Relaxed structures: Ti3PtC2

One point defect at a time was put into Ti3PtC2: C vacancy; Ti vacancy (6-fold site); C interstitial. The perfect cell has 48 atoms. Its lattice was held, and the atoms relaxed.

A neutral C vacancy in Ti3PtC2 (P63/mmc), 48-atom cell, relaxed in r2SCAN:
{"group": "P3m1", "cell": {"a": 6.074, "c": 18.229}, "sites": [["C", "1a", 0, 0, 0.9287], ["C", "1c", "2/3", "1/3", 0.0712], ["C", "1c", "2/3", "1/3", 0.4292], ["C", "3d", 0.0001, 0.5001, 0.9287], ["C", "3d", 0.1659, 0.3319, 0.4297], ["C", "3d", 0.1667, 0.3333, 0.071], ["C", "3d", 0.5001, 0.0002, 0.5712], ["Pt", "1b", "1/3", "2/3", 0.2501], ["Pt", "1b", "1/3", "2/3", 0.7476], ["Pt", "3d", 0.3325, 0.1663, 0.2498], ["Pt", "3d", 0.3327, 0.1664, 0.7499], ["Ti", "1a", 0, 0, 0.133], ["Ti", "1a", 0, 0, 0.368], ["Ti", "1b", "1/3", "2/3", 0.5005], ["Ti", "1b", "1/3", "2/3", 0.9999], ["Ti", "1c", "2/3", "1/3", 0.6323], ["Ti", "1c", "2/3", "1/3", 0.8668], ["Ti", "3d", 0.0002, 0.5001, 0.1331], ["Ti", "3d", 0.0021, 0.5011, 0.3661], ["Ti", "3d", 0.1668, 0.3336, 0.867], ["Ti", "3d", 0.1719, 0.3438, 0.6358], ["Ti", "3d", 0.3334, 0.1667, 0], ["Ti", "3d", 0.3434, 0.1717, 0.4983]]}

A neutral C vacancy in Ti3PtC2 (P63/mmc), 48-atom cell, relaxed in PBEsol:
{"group": "P3m1", "cell": {"a": 6.02, "c": 18.151}, "sites": [["C", "1a", 0, 0, 0.929], ["C", "1c", "2/3", "1/3", 0.0707], ["C", "1c", "2/3", "1/3", 0.4296], ["C", "3d", 0.0001, 0.5, 0.929], ["C", "3d", 0.166, 0.3321, 0.43], ["C", "3d", 0.1667, 0.3334, 0.0706], ["C", "3d", 0.5001, 0.0003, 0.5709], ["Pt", "1b", "1/3", "2/3", 0.2498], ["Pt", "1b", "1/3", "2/3", 0.748], ["Pt", "3d", 0.3324, 0.1662, 0.2498], ["Pt", "3d", 0.3331, 0.1665, 0.7499], ["Ti", "1a", 0, 0, 0.1325], ["Ti", "1a", 0, 0, 0.3682], ["Ti", "1b", "1/3", "2/3", 0.5005], ["Ti", "1b", "1/3", "2/3", 0.9999], ["Ti", "1c", "2/3", "1/3", 0.6322], ["Ti", "1c", "2/3", "1/3", 0.8673], ["Ti", "3d", 0.0001, 0.5001, 0.1326], ["Ti", "3d", 0.0018, 0.5009, 0.3666], ["Ti", "3d", 0.1667, 0.3335, 0.8673], ["Ti", "3d", 0.1716, 0.3433, 0.6353], ["Ti", "3d", 0.3334, 0.1667, 0.9999], ["Ti", "3d", 0.3427, 0.1714, 0.4984]]}

A neutral Ti vacancy (6-fold site) in Ti3PtC2 (P63/mmc), 48-atom cell, relaxed in r2SCAN:
{"group": "P-3m1", "cell": {"a": 6.074, "c": 18.229}, "sites": [["C", "2d", "1/3", "2/3", 0.0695], ["C", "2d", "1/3", "2/3", 0.4285], ["C", "6i", 0.1667, 0.3335, 0.5715], ["C", "6i", 0.1728, 0.3455, 0.9249], ["Pt", "2c", 0, 0, 0.2472], ["Pt", "6i", 0.0059, 0.503, 0.2514], ["Ti", "1b", 0, 0, 0.5], ["Ti", "2d", "1/3", "2/3", 0.6328], ["Ti", "2d", "1/3", "2/3", 0.8641], ["Ti", "3e", 0, 0.5, 0], ["Ti", "3f", 0, 0.5, 0.5], ["Ti", "6i", 0.1633, 0.3265, 0.1299], ["Ti", "6i", 0.1662, 0.3325, 0.3671]]}

A neutral Ti vacancy (6-fold site) in Ti3PtC2 (P63/mmc), 48-atom cell, relaxed in PBEsol:
{"group": "P-3m1", "cell": {"a": 6.02, "c": 18.151}, "sites": [["C", "2d", "1/3", "2/3", 0.0693], ["C", "2d", "1/3", "2/3", 0.4289], ["C", "6i", 0.1667, 0.3335, 0.5711], ["C", "6i", 0.1719, 0.3438, 0.926], ["Pt", "2c", 0, 0, 0.2482], ["Pt", "6i", 0.005, 0.5025, 0.2509], ["Ti", "1b", 0, 0, 0.5], ["Ti", "2d", "1/3", "2/3", 0.6325], ["Ti", "2d", "1/3", "2/3", 0.8651], ["Ti", "3e", 0, 0.5, 0], ["Ti", "3f", 0, 0.5, 0.5], ["Ti", "6i", 0.1637, 0.3274, 0.1297], ["Ti", "6i", 0.1663, 0.3326, 0.3675]]}

A neutral C interstitial in Ti3PtC2 (P63/mmc), 48-atom cell, relaxed in r2SCAN:
{"group": "P3m1", "cell": {"a": 6.074, "c": 18.229}, "sites": [["C", "1b", "1/3", "2/3", 0.0716], ["C", "1b", "1/3", "2/3", 0.2843], ["C", "1b", "1/3", "2/3", 0.4345], ["C", "1c", "2/3", "1/3", 0.5729], ["C", "1c", "2/3", "1/3", 0.9284], ["C", "3d", 0.1666, 0.3332, 0.5729], ["C", "3d", 0.1669, 0.3337, 0.9284], ["C", "3d", 0.3309, 0.1654, 0.07], ["C", "3d", 0.3325, 0.1662, 0.4303], ["Pt", "1a", 0, 0, 0.2446], ["Pt", "1a", 0, 0, 0.7501], ["Pt", "3d", 0.5001, 0.0003, 0.7507], ["Pt", "3d", 0.5155, 0.031, 0.251], ["Ti", "1a", 0, 0, 0.5007], ["Ti", "1a", 0, 0, 0.9991], ["Ti", "1b", "1/3", "2/3", 0.6349], ["Ti", "1b", "1/3", "2/3", 0.8667], ["Ti", "1c", "2/3", "1/3", 0.1297], ["Ti", "1c", "2/3", "1/3", 0.3711], ["Ti", "3d", 0.0006, 0.5003, 0.5018], ["Ti", "3d", 0.0008, 0.5004, 0.9995], ["Ti", "3d", 0.1646, 0.3293, 0.1322], ["Ti", "3d", 0.1696, 0.3391, 0.3688], ["Ti", "3d", 0.333, 0.1665, 0.6343], ["Ti", "3d", 0.3337, 0.1669, 0.8669]]}

A neutral C interstitial in Ti3PtC2 (P63/mmc), 48-atom cell, relaxed in PBEsol:
{"group": "P3m1", "cell": {"a": 6.02, "c": 18.151}, "sites": [["C", "1a", 0, 0, 0.071], ["C", "1a", 0, 0, 0.2874], ["C", "1a", 0, 0, 0.4348], ["C", "1b", "1/3", "2/3", 0.5726], ["C", "1b", "1/3", "2/3", 0.9288], ["C", "3d", 0.333, 0.1665, 0.9287], ["C", "3d", 0.3335, 0.1667, 0.5724], ["C", "3d", 0.5002, 0.0005, 0.4308], ["C", "3d", 0.5013, 0.0025, 0.0695], ["Pt", "1c", "2/3", "1/3", 0.2455], ["Pt", "1c", "2/3", "1/3", 0.7502], ["Pt", "3d", 0.1667, 0.3335, 0.7506], ["Pt", "3d", 0.1814, 0.3629, 0.2504], ["Ti", "1a", 0, 0, 0.6343], ["Ti", "1a", 0, 0, 0.8671], ["Ti", "1b", "1/3", "2/3", 0.129], ["Ti", "1b", "1/3", "2/3", 0.3713], ["Ti", "1c", "2/3", "1/3", 0.5009], ["Ti", "1c", "2/3", "1/3", 0.999], ["Ti", "3d", 0.0003, 0.5001, 0.8672], ["Ti", "3d", 0.1662, 0.3325, 0.9994], ["Ti", "3d", 0.1665, 0.3329, 0.5017], ["Ti", "3d", 0.3281, 0.164, 0.3693], ["Ti", "3d", 0.3368, 0.1684, 0.1317], ["Ti", "3d", 0.5001, 0.0003, 0.6338]]}

A neutral C interstitial in Ti3PtC2 (P63/mmc), 48-atom cell, relaxed in r2SCAN+SOC:
{"group": "P3m1", "cell": {"a": 6.071, "c": 18.228}, "sites": [["C", "1a", 0, 0, 0.072], ["C", "1a", 0, 0, 0.2819], ["C", "1a", 0, 0, 0.4338], ["C", "1b", "1/3", "2/3", 0.5726], ["C", "1b", "1/3", "2/3", 0.9288], ["C", "3d", 0.333, 0.1665, 0.9288], ["C", "3d", 0.3334, 0.1667, 0.5725], ["C", "3d", 0.5006, 0.0012, 0.4301], ["C", "3d", 0.5012, 0.0025, 0.0704], ["Pt", "1c", "2/3", "1/3", 0.2453], ["Pt", "1c", "2/3", "1/3", 0.7503], ["Pt", "3d", 0.1669, 0.3337, 0.7507], ["Pt", "3d", 0.1829, 0.3658, 0.2511], ["Ti", "1a", 0, 0, 0.6346], ["Ti", "1a", 0, 0, 0.867], ["Ti", "1b", "1/3", "2/3", 0.13], ["Ti", "1b", "1/3", "2/3", 0.371], ["Ti", "1c", "2/3", "1/3", 0.5005], ["Ti", "1c", "2/3", "1/3", 0.9995], ["Ti", "3d", 0.0004, 0.5002, 0.8671], ["Ti", "3d", 0.1663, 0.3325, 0.9999], ["Ti", "3d", 0.1663, 0.3327, 0.5015], ["Ti", "3d", 0.328, 0.164, 0.3683], ["Ti", "3d", 0.3372, 0.1686, 0.1327], ["Ti", "3d", 0.5002, 0.0003, 0.6341]]}
